Relaxed crystal structures

Sr4As2BrCl (P2/m), relaxed in r2SCAN+rVV10:
{"group": "P2/m", "cell": {"a": 7.629, "b": 4.514, "c": 7.817, "beta": 109.97}, "sites": [["Sr", "2m", 0.2193, 0, 0.7376], ["Sr", "2n", 0.221, 0.5, 0.2424], ["As", "1a", 0, 0, 0], ["As", "1f", 0, 0.5, 0.5], ["Br", "1e", 0.5, 0.5, 0], ["Cl", "1g", 0.5, 0, 0.5]]}

SrBr2 (Pnnm), relaxed in r2SCAN+rVV10:
{"group": "Pnnm", "cell": {"a": 6.846, "b": 7.049, "c": 4.608}, "sites": [["Sr", "2a", 0, 0, 0], ["Br", "4g", 0.2521, 0.3545, 0]]}

Sr2InI4Br (I4/mcm), relaxed in r2SCAN+rVV10:
{"group": "I4/mcm", "cell": {"a": 8.798, "c": 15.186}, "sites": [["In", "4a", 0, 0, 0.25], ["Sr", "8h", 0.157, 0.657, 0], ["Br", "4c", 0, 0, 0], ["I", "16l", 0.1526, 0.6526, 0.3583]]}

Sr2I3Br (Pmc21), relaxed in r2SCAN+rVV10:
{"group": "Pmc2_1", "cell": {"a": 4.873, "b": 8.297, "c": 11.897}, "sites": [["Sr", "2a", 0, 0.1127, 0.32], ["Sr", "2b", 0.5, 0.366, 0.6612], ["Br", "2a", 0, 0.8686, 0.1062], ["I", "2b", 0.5, 0.6285, 0.8834], ["I", "2a", 0, 0.6268, 0.6092], ["I", "2b", 0.5, 0.8676, 0.3833]]}

Sr3H3I2Br (P4/nmm), relaxed in r2SCAN+rVV10:
{"group": "P4/nmm", "origin": 2, "cell": {"a": 4.265, "c": 24.215}, "sites": [["H", "2a", 0.75, 0.25, 0], ["H", "4f", 0.75, 0.25, 0.3531], ["Sr", "2c", 0.25, 0.25, 0.0543], ["Sr", "2c", 0.25, 0.25, 0.4082], ["Sr", "2c", 0.25, 0.25, 0.7012], ["I", "2c", 0.25, 0.25, 0.8832], ["I", "2c", 0.25, 0.25, 0.2361], ["Br", "2c", 0.25, 0.25, 0.5449]]}

Sr2H2IBr (P4mm), relaxed in r2SCAN+rVV10:
{"group": "P4mm", "cell": {"a": 4.247, "c": 7.854}, "sites": [["H", "2c", 0.5, 0, 0], ["Sr", "1a", 0, 0, 0.1786], ["Sr", "1b", 0.5, 0.5, 0.8402], ["Br", "1b", 0.5, 0.5, 0.3141], ["I", "1a", 0, 0, 0.6389]]}

Sr3H3I2Br (Pmm2), relaxed in r2SCAN+rVV10:
{"group": "Pmm2", "cell": {"a": 12.845, "b": 4.278, "c": 7.94}, "sites": [["H", "2e", 0.1624, 0, 0.0017], ["H", "1c", 0.5, 0, -0.0001], ["H", "1b", 0, 0.5, 0.0034], ["H", "2f", 0.3326, 0.5, 0], ["Sr", "1a", 0, 0, 0.182], ["Sr", "2e", 0.3285, 0, 0.1688], ["Sr", "1d", 0.5, 0.5, 0.838], ["Sr", "2f", 0.1639, 0.5, 0.844], ["Br", "2f", 0.1664, 0.5, 0.3127], ["I", "1d", 0.5, 0.5, 0.3391], ["I", "1a", 0, 0, 0.6401], ["I", "2e", 0.3278, 0, 0.6519]]}

Sr3H3I2Br (Cmme), relaxed in r2SCAN+rVV10:
{"group": "Cmme", "cell": {"a": 18.049, "b": 6.045, "c": 8.104}, "sites": [["H", "4a", 0.25, 0, 0], ["H", "8h", 0.0834, 0, 0], ["Sr", "4g", 0, 0.25, 0.1621], ["Sr", "8n", 0.3354, 0.25, 0.1634], ["Br", "4g", 0, 0.25, 0.6863], ["I", "8n", 0.3354, 0.25, 0.6565]]}

Sr8H8I5Br3 (Pm), relaxed in r2SCAN+rVV10:
{"group": "Pm", "cell": {"a": 17.113, "b": 4.274, "c": 7.893, "beta": 89.81}, "sites": [["H", "1a", 0.123, 0, 0], ["H", "1a", 0.3697, 0, 0.0003], ["H", "1a", 0.6285, 0, 0.003], ["H", "1a", 0.8802, 0, 0.004], ["H", "1b", 0.0047, 0.5, 0.0025], ["H", "1b", 0.2476, 0.5, 0.0014], ["H", "1b", 0.4963, 0.5, -0.0001], ["H", "1b", 0.753, 0.5, 0.004], ["Sr", "1a", 0.0033, 0, 0.1816], ["Sr", "1a", 0.2448, 0, 0.17], ["Sr", "1a", 0.4969, 0, 0.1579], ["Sr", "1a", 0.7555, 0, 0.1753], ["Sr", "1b", 0.1268, 0.5, 0.8295], ["Sr", "1b", 0.3685, 0.5, 0.8284], ["Sr", "1b", 0.6279, 0.5, 0.8432], ["Sr", "1b", 0.8793, 0.5, 0.8475], ["Br", "1b", 0.1273, 0.5, 0.3286], ["Br", "1b", 0.8781, 0.5, 0.3135], ["I", "1b", 0.3701, 0.5, 0.353], ["I", "1b", 0.6241, 0.5, 0.3391], ["I", "1a", 0.001, 0, 0.6403], ["Br", "1a", 0.2458, 0, 0.6757], ["I", "1a", 0.5003, 0, 0.6663], ["I", "1a", 0.7563, 0, 0.6517]]}

Sr8H8I5Br3 (Pm), relaxed in r2SCAN:
{"group": "Pm", "cell": {"a": 17.021, "b": 4.255, "c": 8.376, "beta": 89.64}, "sites": [["H", "1a", 0.123, 0, 0], ["H", "1a", 0.3718, 0, 0.002], ["H", "1a", 0.6281, 0, 0.0032], ["H", "1a", 0.8804, 0, 0.0011], ["H", "1b", 0.0037, 0.5, 0.0007], ["H", "1b", 0.2488, 0.5, 0.0022], ["H", "1b", 0.4975, 0.5, 0.0012], ["H", "1b", 0.7535, 0.5, 0.0021], ["Sr", "1a", 0.0025, 0, 0.1726], ["Sr", "1a", 0.2457, 0, 0.1608], ["Sr", "1a", 0.4976, 0, 0.1552], ["Sr", "1a", 0.7556, 0, 0.1645], ["Sr", "1b", 0.1271, 0.5, 0.8397], ["Sr", "1b", 0.3705, 0.5, 0.8379], ["Sr", "1b", 0.6279, 0.5, 0.8492], ["Sr", "1b", 0.8798, 0.5, 0.8474], ["Br", "1b", 0.1259, 0.5, 0.3121], ["Br", "1b", 0.8778, 0.5, 0.3052], ["I", "1b", 0.3701, 0.5, 0.3454], ["I", "1b", 0.6254, 0.5, 0.3319], ["I", "1a", 0.0034, 0, 0.6462], ["Br", "1a", 0.2483, 0, 0.692], ["I", "1a", 0.5008, 0, 0.6717], ["I", "1a", 0.7553, 0, 0.6605]]}

Sr8H8I5Br3 (P4mm), relaxed in r2SCAN+rVV10:
{"group": "P4mm", "cell": {"a": 4.262, "c": 32.012}, "sites": [["H", "2c", 0.5, 0, 0], ["H", "2c", 0.5, 0, 0.2672], ["H", "2c", 0.5, 0, 0.5345], ["H", "2c", 0.5, 0, 0.7568], ["Sr", "1a", 0, 0, 0.0417], ["Sr", "1a", 0, 0, 0.3088], ["Sr", "1a", 0, 0, 0.5766], ["Sr", "1a", 0, 0, 0.7987], ["Sr", "1b", 0.5, 0.5, 0.9591], ["Sr", "1b", 0.5, 0.5, 0.2266], ["Sr", "1b", 0.5, 0.5, 0.4938], ["Sr", "1b", 0.5, 0.5, 0.7156], ["I", "1b", 0.5, 0.5, 0.0883], ["I", "1b", 0.5, 0.5, 0.3554], ["Br", "1b", 0.5, 0.5, 0.6115], ["Br", "1b", 0.5, 0.5, 0.8348], ["I", "1a", 0, 0, 0.9128], ["I", "1a", 0, 0, 0.1785], ["I", "1a", 0, 0, 0.4457], ["Br", "1a", 0, 0, 0.6794]]}

Sr8H8I5Br3 (P4mm), relaxed in r2SCAN+rVV10:
{"group": "P4mm", "cell": {"a": 8.549, "c": 7.91}, "sites": [["H", "4e", 0.2487, 0, 0], ["H", "4f", 0.2503, 0.5, 0.0006], ["Sr", "4d", 0.2529, 0.2529, 0.1743], ["Sr", "1a", 0, 0, 0.8367], ["Sr", "2c", 0.5, 0, 0.8424], ["Sr", "1b", 0.5, 0.5, 0.8428], ["I", "1a", 0, 0, 0.34], ["Br", "2c", 0.5, 0, 0.3114], ["Br", "1b", 0.5, 0.5, 0.3124], ["I", "4d", 0.2536, 0.2536, 0.645]]}
